Relaxed structures from a DFT study of VB (Cmcm)

They can include metastable forms and reference structures, such as a clean host or a free molecule. Learned potentials proposed many of the starting structures, and made any amorphous part.

A crystal (VB), relaxed in rev-vdW-DF2:
{"group": "Cmcm", "cell": {"a": 3.036, "b": 8.01, "c": 2.958}, "sites": [["B", "4c", 0, 0.4374, 0.75], ["V", "4c", 0, 0.1479, 0.75]]}
